Relaxed crystal structures

SrPrCrO4 (I4mm), relaxed in r2SCAN+U:
{"group": "I4mm", "cell": {"a": 3.854, "c": 12.382}, "sites": [["Sr", "2a", 0, 0, 0], ["Pr", "2a", 0, 0, 0.282], ["Cr", "2a", 0, 0, 0.6397], ["O", "2a", 0, 0, 0.473], ["O", "2a", 0, 0, 0.8049], ["O", "4b", 0, 0.5, 0.1484]]}

BeAlCrO4 (Pnma), relaxed in r2SCAN+U:
{"group": "Pnma", "cell": {"a": 9.599, "b": 5.543, "c": 4.506}, "sites": [["Cr", "4a", 0, 0, 0], ["Al", "4c", 0.2731, 0.25, 0.9918], ["Be", "4c", 0.0966, 0.25, 0.4331], ["O", "4c", 0.1002, 0.25, 0.7812], ["O", "4c", 0.436, 0.25, 0.2169], ["O", "8d", 0.1677, 0.0198, 0.2603]]}

ZnCoCrO4 (P-4m2), relaxed in r2SCAN+U:
{"group": "P-4m2", "cell": {"a": 5.805, "c": 8.189}, "sites": [["Zn", "1b", 0.5, 0.5, 0], ["Zn", "1d", 0, 0, 0.5], ["Zn", "2g", 0, 0.5, 0.2575], ["Cr", "4j", 0.2528, 0, 0.1274], ["Co", "4k", 0.2519, 0.5, 0.6217], ["O", "4j", 0.2296, 0, 0.8837], ["O", "4j", 0.2815, 0, 0.3688], ["O", "4k", 0.2322, 0.5, 0.8567], ["O", "4k", 0.2807, 0.5, 0.39]]}

LiCrGeO4 (P-4m2), relaxed in r2SCAN+U:
{"group": "P-4m2", "cell": {"a": 5.807, "c": 8.207}, "sites": [["Li", "1b", 0.5, 0.5, 0], ["Li", "1d", 0, 0, 0.5], ["Li", "2g", 0, 0.5, 0.2425], ["Cr", "4j", 0.2475, 0, 0.1225], ["Ge", "4k", 0.2462, 0.5, 0.6266], ["O", "4j", 0.228, 0, 0.8853], ["O", "4j", 0.2824, 0, 0.374], ["O", "4k", 0.2369, 0.5, 0.8492], ["O", "4k", 0.2785, 0.5, 0.3921]]}

LiCrGeO4 (P-4m2), relaxed in HSE06:
{"group": "P-4m2", "cell": {"a": 5.799, "c": 8.192}, "sites": [["Li", "1b", 0.5, 0.5, 0], ["Li", "1d", 0, 0, 0.5], ["Li", "2g", 0, 0.5, 0.2413], ["Cr", "4j", 0.2473, 0, 0.1224], ["Ge", "4k", 0.2461, 0.5, 0.6266], ["O", "4j", 0.2269, 0, 0.8861], ["O", "4j", 0.2832, 0, 0.3736], ["O", "4k", 0.2355, 0.5, 0.8489], ["O", "4k", 0.2795, 0.5, 0.3924]]}

LiCrTiO4 (P-4m2), relaxed in r2SCAN+U:
{"group": "P-4m2", "cell": {"a": 5.9, "c": 8.31}, "sites": [["Li", "1b", 0.5, 0.5, 0], ["Li", "1d", 0, 0, 0.5], ["Li", "2g", 0, 0.5, 0.2419], ["Cr", "4j", 0.2452, 0, 0.1205], ["Ti", "4k", 0.2492, 0.5, 0.6356], ["O", "4j", 0.2236, 0, 0.8859], ["O", "4j", 0.2798, 0, 0.3673], ["O", "4k", 0.2307, 0.5, 0.8601], ["O", "4k", 0.2784, 0.5, 0.3866]]}

LiCrGeO4 (P4122), relaxed in r2SCAN+U:
{"group": "P4_122", "cell": {"a": 5.82, "c": 8.17}, "sites": [["Cr", "4a", 0, 0.2522, 0], ["Ge", "4b", 0.5, 0.2518, 0], ["Li", "4c", 0.2482, 0.2482, 0.375], ["O", "8d", 0.9662, 0.2614, 0.2433], ["O", "8d", 0.5208, 0.2605, 0.2339]]}

LiCrGeO4 (Pnma), relaxed in r2SCAN+U:
{"group": "Pnma", "cell": {"a": 10.243, "b": 5.697, "c": 4.865}, "sites": [["Li", "4a", 0, 0, 0], ["Cr", "4c", 0.266, 0.25, 1.004], ["Ge", "4c", 0.0919, 0.25, 0.4548], ["O", "4c", 0.0967, 0.25, 0.8088], ["O", "4c", 0.4364, 0.25, 0.1917], ["O", "8d", 0.1758, 0.0209, 0.2744]]}
